Relaxed point defects in Ba2Ru7O18 (P-1)

Each is one defect in a periodic cell, named by the atoms that it adds and removes. Nearby atoms may have rearranged, and its site needn't be the most stable one. Unless it was free, the lattice is the bulk crystal's, which may come from another functional.

One interstitial Mg atom (Ba8MgO72Ru28, net moment 2 μB), relaxed in r2SCAN+U with the lattice free:
109
Lattice="7.3502 0.7602 -7.4422 -2.5542 7.2962 -7.4901 24.6725 7.1956 -7.381" pbc="T T T"
O 27.731 13.855 -19.451
O 23.747 13.437 -19.056
O 21.806 11.539 -18.474
O 28.624 11.52 -18.448
Ru 20.517 12.984 -17.727
Ru 27.314 12.962 -17.701
Ru 24.017 13.905 -17.238
Ru 18.595 10.731 -17.127
Ru 25.408 10.693 -17.108
O 21.961 13.851 -16.795
O 24.16 12.018 -16.624
O 17.345 12.067 -16.644
O 20.04 11.819 -16.27
O 26.857 11.784 -16.25
Ba 15.353 10.135 -15.841
Ba 22.175 10.109 -15.793
Ba 28.99 10.039 -15.738
O 18.195 9.825 -15.519
O 25.022 9.781 -15.501
O 11.386 9.866 -15.538
Ru 11.59 8.045 -14.893
O 9.668 8.036 -14.368
O 16.484 7.997 -14.352
O 23.292 7.951 -14.35
O 22.38 12.657 -14.356
O 30.091 7.941 -14.281
Ba 18.343 12.418 -13.952
O 13.691 10.692 -13.518
O 20.439 10.679 -13.529
O 16.389 10.439 -13.151
O 23.225 10.439 -13.106
O 18.582 8.65 -12.984
O 25.393 8.607 -12.964
O 11.758 8.694 -13.004
Ru 15.142 11.772 -12.659
Ru 21.767 11.841 -12.735
Ru 23.357 8.492 -12.533
Ru 9.709 8.606 -12.537
Ru 16.529 8.562 -12.526
O 7.77 8.349 -12.427
O 14.588 8.316 -12.409
O 21.402 8.302 -12.418
O 28.187 8.283 -12.369
Ru 13.222 9.53 -12.054
O 23.568 6.505 -11.991
O 9.928 6.592 -12.017
O 16.751 6.552 -12.005
Ru 20.027 9.49 -12.028
O 5.799 6.278 -11.668
O 12.657 6.222 -11.609
O 19.484 6.182 -11.598
O 18.754 10.935 -11.29
O 11.932 10.966 -11.31
Mg 23.395 10.842 -11.131
O 10.714 4.313 -11.033
O 17.536 4.283 -11.013
O 16.811 9.026 -10.714
O 23.669 8.97 -10.655
O 9.984 9.066 -10.726
Ru 16.246 5.718 -10.269
Ru 9.441 5.758 -10.296
O 5.9 8.743 -10.332
O 12.717 8.696 -10.318
O 19.539 8.656 -10.306
O 1.281 6.965 -9.954
O 8.066 6.946 -9.906
O 14.88 6.932 -9.915
O 21.698 6.899 -9.896
Ru 19.759 6.642 -9.787
Ru 12.939 6.686 -9.798
Ru 6.111 6.756 -9.791
Ru 14.326 3.476 -9.665
Ru 7.701 3.407 -9.588
O 4.075 6.641 -9.36
O 10.886 6.598 -9.34
O 17.71 6.554 -9.319
O 6.243 4.809 -9.218
O 13.079 4.809 -9.173
O 9.029 4.569 -8.794
O 15.777 4.556 -8.806
Ba 11.125 2.831 -8.371
O 7.088 2.591 -7.968
O 19.799 7.212 -7.955
O -0.623 7.307 -8.042
O 6.176 7.297 -7.973
O 12.984 7.251 -7.972
Ru 11.059 7.244 -7.441
Ru 17.878 7.203 -7.431
Ru 24.672 7.194 -7.386
O 11.272 5.423 -6.804
O 18.082 5.382 -6.786
O 4.446 5.467 -6.822
Ba 0.478 5.209 -6.586
Ba 7.292 5.139 -6.531
Ba 14.115 5.114 -6.483
O 9.428 3.429 -6.054
O 2.611 3.464 -6.073
O 5.308 3.23 -5.7
O 12.123 3.181 -5.68
O 7.507 1.397 -5.529
Ru 10.873 4.517 -5.196
Ru 4.059 4.555 -5.216
Ru 5.451 1.343 -5.086
Ru 2.154 2.286 -4.622
Ru 8.951 2.264 -4.597
O 0.844 3.728 -3.876
O 7.662 3.709 -3.849
O 5.721 1.811 -3.267
O 1.737 1.393 -2.872
